Relaxed structures: P4/nmm BaZrN2(001) on Pnma CsPbBr3(010)

4 cells of BaZrN2(001) on 1 of CsPbBr3(010), with [010] along [001]; the film is strained by +1.2% and −4.7% in the plane and +2.1% along its normal. The learned potential PET-MAD placed the film on the substrate, for up to three pairs of terminations. DFT then relaxed up to 6 Å on each side of the interface, with the rest of the substrate held and the rest of the film rigid, and the same atoms of each slab alone.

The interface (24 Ba, 24 Br, 8 Cs, 48 N, 8 Pb and 24 Zr atoms), relaxed in r2SCAN+rVV10:
136
Lattice="7.9385 0 0 0 8.429 0 0 0 60.48" pbc="T T F"
Br 0.334 0.029 6.801
Br 3.622 4.257 6.805
Cs 7.91 3.66 7.088
Cs 4.011 7.874 7.088
Br 5.485 1.664 9.407
Br 6.424 5.88 9.41
Pb 3.96 4.213 9.728
Pb 0.011 8.424 9.724
Br 1.503 2.573 10.197
Br 2.468 6.785 10.197
Cs 3.791 0.582 12.759
Br 4.482 4.184 12.759
Cs 0.179 4.796 12.759
Br 7.426 8.398 12.759
Br 1.507 2.561 15.29
Br 2.463 6.776 15.29
Pb 0 0 15.699
Pb 3.969 4.215 15.699
Br 5.476 1.653 16.107
Br 6.432 5.868 16.107
Br 0.513 0.031 18.638
Cs 7.76 3.633 18.638
Br 3.457 4.245 18.638
Cs 4.148 7.847 18.638
Br 5.476 1.653 21.169
Br 6.432 5.868 21.169
Pb 0 0 21.577
Pb 3.969 4.215 21.577
Br 1.507 2.561 21.985
Br 2.463 6.776 21.985
Cs 3.773 0.619 24.375
Cs 0.122 4.8 24.371
Br 4.361 4.22 24.497
Br 7.673 0.101 24.64
Br 1.456 2.869 27.219
Br 2.695 6.946 27.386
Br 5.272 1.429 27.503
Pb 7.833 0.205 27.577
Br 6.779 5.933 27.56
Pb 3.831 4.365 28.177
Ba 1.219 6.383 30.234
Ba 5.257 6.96 30.205
Ba 1.573 2.212 30.377
Ba 5.674 2.385 30.506
N 3.508 4.467 30.466
N 7.481 0.22 30.663
N 3.513 0.334 30.786
N 7.584 4.333 30.805
Zr 3.512 4.474 32.592
Zr 7.493 0.219 32.69
Zr 3.496 0.253 32.722
Zr 7.497 4.447 32.73
N 7.479 2.33 33.348
N 3.51 2.387 33.278
N 3.52 6.539 33.273
N 7.494 6.568 33.353
N 5.45 4.449 33.536
N 1.513 0.246 33.618
N 5.511 0.238 33.579
N 1.582 4.46 33.563
Zr 1.537 2.356 34.203
Zr 5.488 2.352 34.201
Zr 1.544 6.558 34.201
Zr 5.493 6.556 34.19
N 1.53 2.349 36.198
N 5.5 2.349 36.198
N 1.53 6.563 36.198
N 5.5 6.563 36.198
Ba 3.515 0.24 36.416
Ba 7.485 0.24 36.416
Ba 3.515 4.455 36.416
Ba 7.485 4.455 36.416
Ba 1.531 2.348 38.986
Ba 5.5 2.348 38.986
Ba 1.531 6.562 38.986
Ba 5.5 6.562 38.986
N 3.515 0.241 39.204
N 7.484 0.241 39.204
N 3.515 4.456 39.204
N 7.484 4.456 39.204
Zr 3.516 0.241 41.206
Zr 7.485 0.241 41.206
Zr 3.516 4.455 41.206
Zr 7.485 4.455 41.206
N 3.516 2.349 41.846
N 7.486 2.349 41.846
N 3.516 6.563 41.846
N 7.486 6.563 41.846
N 1.531 0.241 42.092
N 5.501 0.241 42.092
N 1.531 4.455 42.092
N 5.501 4.455 42.092
Zr 1.531 2.348 42.732
Zr 5.5 2.348 42.732
Zr 1.531 6.562 42.732
Zr 5.5 6.562 42.732
N 1.53 2.349 44.734
N 5.5 2.349 44.734
N 1.53 6.563 44.734
N 5.5 6.563 44.734
Ba 3.515 0.24 44.952
Ba 7.485 0.24 44.952
Ba 3.515 4.455 44.952
Ba 7.485 4.455 44.952
Ba 1.531 2.348 47.522
Ba 5.5 2.348 47.522
Ba 1.531 6.562 47.522
Ba 5.5 6.562 47.522
N 3.515 0.241 47.74
N 7.484 0.241 47.74
N 3.515 4.456 47.74
N 7.484 4.456 47.74
Zr 3.516 0.242 49.737
Zr 7.485 0.242 49.737
Zr 3.516 4.456 49.737
Zr 7.485 4.456 49.737
N 3.518 2.347 50.336
N 7.487 2.347 50.336
N 3.518 6.561 50.336
N 7.487 6.561 50.336
N 1.531 0.239 50.635
N 5.5 0.239 50.635
N 1.531 4.453 50.635
N 5.5 4.453 50.635
Zr 1.531 2.346 51.249
Zr 5.501 2.346 51.249
Zr 1.531 6.561 51.249
Zr 5.501 6.561 51.249
N 1.535 2.345 53.233
N 5.504 2.345 53.233
N 1.535 6.559 53.233
N 5.504 6.559 53.233
Ba 3.524 0.237 53.619
Ba 7.494 0.237 53.619
Ba 3.524 4.452 53.619
Ba 7.494 4.452 53.619

The strained slab of P4/nmm BaZrN2(001) alone (24 Ba, 48 N and 24 Zr atoms), relaxed in r2SCAN+rVV10:
96
Lattice="7.9385 0 0 0 8.429 0 0 0 38.4" pbc="T T F"
Ba 1.543 2.365 7.633
Ba 5.511 2.365 7.632
Ba 1.541 6.579 7.633
Ba 5.512 6.58 7.632
N 3.508 0.259 7.933
N 7.477 0.253 7.933
N 3.508 4.467 7.933
N 7.477 4.473 7.933
Zr 3.514 0.257 9.919
Zr 7.484 0.256 9.919
Zr 3.514 4.471 9.919
Zr 7.484 4.471 9.919
N 3.514 2.364 10.547
N 7.483 2.364 10.544
N 3.514 6.578 10.544
N 7.483 6.578 10.547
N 1.53 0.257 10.817
N 5.499 0.257 10.818
N 1.53 4.471 10.817
N 5.499 4.471 10.818
Zr 1.529 2.364 11.44
Zr 5.499 2.364 11.44
Zr 1.53 6.578 11.44
Zr 5.498 6.578 11.44
N 1.528 2.365 13.439
N 5.498 2.365 13.439
N 1.528 6.579 13.439
N 5.498 6.579 13.439
Ba 3.514 0.257 13.657
Ba 7.483 0.257 13.657
Ba 3.514 4.471 13.657
Ba 7.483 4.471 13.657
Ba 1.529 2.364 16.227
Ba 5.498 2.364 16.227
Ba 1.529 6.578 16.227
Ba 5.498 6.578 16.227
N 3.514 0.257 16.445
N 7.483 0.257 16.445
N 3.514 4.472 16.445
N 7.483 4.472 16.445
Zr 3.514 0.257 18.447
Zr 7.483 0.257 18.447
Zr 3.514 4.471 18.447
Zr 7.483 4.471 18.447
N 3.514 2.365 19.087
N 7.484 2.365 19.087
N 3.514 6.579 19.087
N 7.484 6.579 19.087
N 1.53 0.257 19.333
N 5.499 0.257 19.333
N 1.53 4.471 19.333
N 5.499 4.471 19.333
Zr 1.529 2.364 19.973
Zr 5.499 2.364 19.973
Zr 1.529 6.578 19.973
Zr 5.499 6.578 19.973
N 1.528 2.365 21.975
N 5.498 2.365 21.975
N 1.528 6.579 21.975
N 5.498 6.579 21.975
Ba 3.514 0.257 22.193
Ba 7.483 0.257 22.193
Ba 3.514 4.471 22.193
Ba 7.483 4.471 22.193
Ba 1.529 2.364 24.763
Ba 5.498 2.364 24.763
Ba 1.529 6.578 24.763
Ba 5.498 6.578 24.763
N 3.514 0.257 24.981
N 7.483 0.257 24.981
N 3.514 4.472 24.981
N 7.483 4.472 24.981
Zr 3.514 0.258 26.978
Zr 7.483 0.258 26.978
Zr 3.514 4.472 26.978
Zr 7.483 4.472 26.978
N 3.516 2.363 27.577
N 7.485 2.363 27.577
N 3.516 6.577 27.577
N 7.485 6.577 27.577
N 1.529 0.255 27.876
N 5.498 0.255 27.876
N 1.529 4.469 27.876
N 5.498 4.469 27.876
Zr 1.53 2.362 28.49
Zr 5.499 2.362 28.49
Zr 1.53 6.577 28.49
Zr 5.499 6.577 28.49
N 1.533 2.361 30.474
N 5.502 2.361 30.474
N 1.533 6.575 30.474
N 5.502 6.575 30.474
Ba 3.522 0.253 30.86
Ba 7.492 0.253 30.86
Ba 3.522 4.468 30.86
Ba 7.492 4.468 30.86

The interface (24 Ba, 24 Br, 8 Cs, 48 N, 8 Pb and 24 Zr atoms), relaxed in r2SCAN+rVV10:
136
Lattice="7.9385 0 0 0 8.429 0 0 0 60.48" pbc="T T F"
Br 1.505 2.503 6.683
Br 2.477 6.724 6.684
Pb 3.928 4.142 6.906
Pb 0.044 8.354 6.906
Br 5.606 1.722 7.465
Br 6.309 5.936 7.471
Br 0.515 0.004 9.732
Br 3.457 4.221 9.736
Cs 7.768 3.653 9.783
Cs 4.153 7.87 9.781
Br 5.476 1.653 12.328
Br 6.432 5.868 12.328
Pb 0 0 12.737
Pb 3.969 4.215 12.737
Br 1.507 2.561 13.145
Br 2.463 6.776 13.145
Cs 3.791 0.582 15.676
Br 4.482 4.184 15.676
Cs 0.179 4.796 15.676
Br 7.426 8.398 15.676
Br 1.507 2.561 18.207
Br 2.463 6.776 18.207
Pb 0 0 18.615
Pb 3.969 4.215 18.615
Br 5.476 1.653 19.023
Br 6.432 5.868 19.023
Br 0.513 0.031 21.554
Cs 7.76 3.633 21.554
Br 3.457 4.245 21.554
Cs 4.148 7.847 21.554
Br 5.486 1.682 24.078
Br 6.378 5.897 24.065
Pb 7.912 0.001 24.542
Pb 3.946 4.217 24.544
Br 1.492 2.551 24.912
Br 2.422 6.76 24.912
Cs 3.885 0.655 27.214
Cs 7.931 4.861 27.21
Br 4.272 4.176 27.506
Br 7.557 8.381 27.503
Ba 5.884 3.51 30.544
Ba 2.006 3.577 30.537
Ba 5.872 7.723 30.541
Ba 1.809 7.792 30.53
N 3.877 1.387 30.801
N 7.86 5.602 30.803
N 7.878 1.574 30.862
N 3.852 5.792 30.861
Zr 3.883 1.441 32.806
Zr 7.86 1.484 32.832
Zr 3.879 5.7 32.831
Zr 7.858 5.657 32.807
N 3.881 3.566 33.383
N 7.857 7.78 33.386
N 7.853 3.576 33.506
N 3.886 7.791 33.506
N 1.909 1.464 33.723
N 5.862 1.466 33.711
N 1.893 5.678 33.725
N 5.877 5.681 33.71
Zr 1.908 3.571 34.342
Zr 5.859 3.572 34.339
Zr 1.893 7.786 34.342
Zr 5.88 7.786 34.34
N 1.9 3.572 36.339
N 5.869 3.572 36.339
N 1.9 7.787 36.339
N 5.869 7.787 36.339
Ba 3.885 1.464 36.557
Ba 7.854 1.464 36.557
Ba 3.885 5.678 36.557
Ba 7.854 5.678 36.557
Ba 1.901 3.571 39.128
Ba 5.87 3.571 39.128
Ba 1.901 7.786 39.128
Ba 5.87 7.786 39.128
N 3.885 1.465 39.345
N 7.854 1.465 39.345
N 3.885 5.679 39.345
N 7.854 5.679 39.345
Zr 3.885 1.464 41.347
Zr 7.855 1.464 41.347
Zr 3.885 5.679 41.347
Zr 7.855 5.679 41.347
N 3.886 3.572 41.987
N 7.855 3.572 41.987
N 3.886 7.787 41.987
N 7.855 7.787 41.987
N 1.901 1.464 42.233
N 5.87 1.464 42.233
N 1.901 5.679 42.233
N 5.87 5.679 42.233
Zr 1.901 3.571 42.873
Zr 5.87 3.571 42.873
Zr 1.901 7.786 42.873
Zr 5.87 7.786 42.873
N 1.9 3.572 44.875
N 5.869 3.572 44.875
N 1.9 7.787 44.875
N 5.869 7.787 44.875
Ba 3.885 1.464 45.093
Ba 7.854 1.464 45.093
Ba 3.885 5.678 45.093
Ba 7.854 5.678 45.093
Ba 1.901 3.571 47.664
Ba 5.87 3.571 47.664
Ba 1.901 7.786 47.664
Ba 5.87 7.786 47.664
N 3.885 1.465 47.881
N 7.854 1.465 47.881
N 3.885 5.679 47.881
N 7.854 5.679 47.881
Zr 3.885 1.465 49.879
Zr 7.855 1.465 49.879
Zr 3.885 5.679 49.879
Zr 7.855 5.679 49.879
N 3.888 3.57 50.478
N 7.857 3.57 50.478
N 3.888 7.785 50.478
N 7.857 7.785 50.478
N 1.9 1.462 50.777
N 5.87 1.462 50.777
N 1.9 5.677 50.777
N 5.87 5.677 50.777
Zr 1.901 3.57 51.391
Zr 5.87 3.57 51.391
Zr 1.901 7.784 51.391
Zr 5.87 7.784 51.391
N 1.904 3.568 53.374
N 5.874 3.568 53.374
N 1.904 7.783 53.374
N 5.874 7.783 53.374
Ba 3.894 1.46 53.76
Ba 7.863 1.46 53.76
Ba 3.894 5.675 53.76
Ba 7.863 5.675 53.76
